Relaxed structures: SrSnO3/PbZr0.75Ti0.25O3 on CaZrO3(001)

Each layer is strained to the substrate's lattice, and an alloy is one ordered cell. In a superlattice, the layers' middles were held while the interfaces relaxed.

Bulk SrSnO3, strained in its (001) plane, started from a⁻a⁻c⁻ tilts (SrSnO3), relaxed in r2SCAN:
{"group": "C2/c", "cell": {"a": 9.933, "b": 5.671, "c": 5.671, "beta": 124.36}, "sites": [["O", "4e", 0, 0.2874, 0.75], ["O", "8f", 0.2336, 0.048, 0.6857], ["Sn", "4c", 0.25, 0.25, 0], ["Sr", "4e", 0, 0.2547, 0.25]]}

A superlattice of the two layers (72 O, 11 Pb, 13 Sn, 13 Sr, 3 Ti and 8 Zr atoms), relaxed in r2SCAN:
120
Lattice="5.671 0 0 0 5.671 0 -0.1614 -0.0467 49.3917" pbc="T T T"
Zr 5.654 0.026 0.015
Sn 2.837 2.856 0.049
O 3.951 1.16 0.232
O 4.522 3.962 0.179
Pb 0.027 2.886 2.123
O 2.565 2.977 2.149
O 0.237 5.543 2.101
Pb 2.79 5.613 2.176
O 4.303 1.587 3.955
O 4.051 4.33 4.125
Zr 5.645 -0.004 4.165
O 1.588 1.312 4.208
Ti 2.795 2.817 4.163
O 1.318 4.077 4.375
Pb 2.826 0.023 6.157
O 5.426 0.17 6.245
O 2.992 2.667 6.186
Pb 5.545 2.789 6.22
O 1.705 4.58 8.119
O 0.999 1.763 8.341
Zr 2.777 2.819 8.329
O 4.555 3.874 8.317
Zr 5.612 5.654 8.329
O 3.848 1.057 8.539
Pb 0.005 2.851 10.441
O 0.113 5.45 10.415
O 2.578 2.999 10.469
Pb 2.732 5.601 10.505
O 4.221 1.545 12.282
O 1.496 1.321 12.476
Ti 2.747 2.81 12.494
O 3.999 4.299 12.511
Zr 5.583 5.646 12.494
O 1.274 4.075 12.706
Pb 2.763 0.019 14.482
O 2.917 2.621 14.519
Pb 5.49 2.769 14.546
O 5.382 0.17 14.572
O 1.643 4.567 16.449
O 0.925 1.762 16.654
Zr 2.713 2.801 16.668
O 4.488 3.868 16.685
Zr 5.554 5.644 16.663
O 3.786 1.043 16.867
Pb -0.046 2.844 18.768
O 2.47 2.953 18.804
O 0.095 5.475 18.753
Pb 2.67 5.585 18.843
O 4.132 1.514 20.644
O 3.936 4.297 20.754
Zr 5.52 5.648 20.837
O 1.415 1.334 20.937
Ti 2.708 2.816 20.855
O 1.247 4.106 21.073
Sr 2.683 0.003 22.807
O 2.949 2.712 22.835
O 5.259 -0.008 22.899
Pb 5.512 2.812 22.86
O 1.017 1.612 24.712
O 1.532 4.457 24.679
Sn 2.68 2.773 24.905
Sn 5.524 5.606 24.931
O 4.339 3.956 25.138
O 3.861 1.125 25.169
O 0.18 -0.003 26.967
Sr 5.489 2.628 26.963
O 2.347 2.856 26.96
Sr 2.702 5.467 26.961
O 3.88 1.151 28.738
O 4.314 3.985 28.743
Sn 2.68 2.784 29.005
Sn 5.51 5.617 29.012
O 1.044 1.579 29.266
O 1.474 4.414 29.278
O 3.029 2.717 31.049
Sr 5.541 2.937 31.047
Sr 2.646 0.103 31.05
O 5.156 5.556 31.051
O 1.047 1.579 32.818
O 1.466 4.415 32.818
Sn 2.674 2.789 33.092
Sn 5.51 5.624 33.092
O 3.882 1.163 33.367
O 4.302 3.998 33.367
O 0.198 0.021 35.13
Sr 5.48 2.637 35.13
O 2.315 2.856 35.13
Sr 2.704 5.472 35.13
O 3.882 1.163 36.893
O 4.302 3.998 36.893
Sn 2.674 2.789 37.167
Sn 5.51 5.624 37.167
O 1.047 1.579 37.441
O 1.466 4.415 37.441
Sr 2.644 0.106 39.205
O 3.033 2.721 39.205
Sr 5.539 2.941 39.205
O 5.15 5.557 39.205
O 1.045 1.58 40.969
O 1.466 4.415 40.964
Sn 2.673 2.789 41.242
Sn 5.508 5.624 41.239
O 3.88 1.162 41.515
O 4.302 3.997 41.514
O 0.194 0.015 43.273
Sr 5.479 2.638 43.281
O 2.318 2.863 43.279
Sr 2.7 5.471 43.277
O 3.876 1.159 45.039
O 4.305 3.992 45.063
Sn 2.671 2.787 45.321
Sn 5.51 5.626 45.304
O 1.039 1.585 45.572
O 1.468 4.419 45.587
Sr 2.659 0.104 47.346
O 5.2 5.597 47.341
O 2.997 2.704 47.362
Sr -0.134 2.939 47.35
O 1.012 1.647 49.244
O 1.506 4.447 49.159
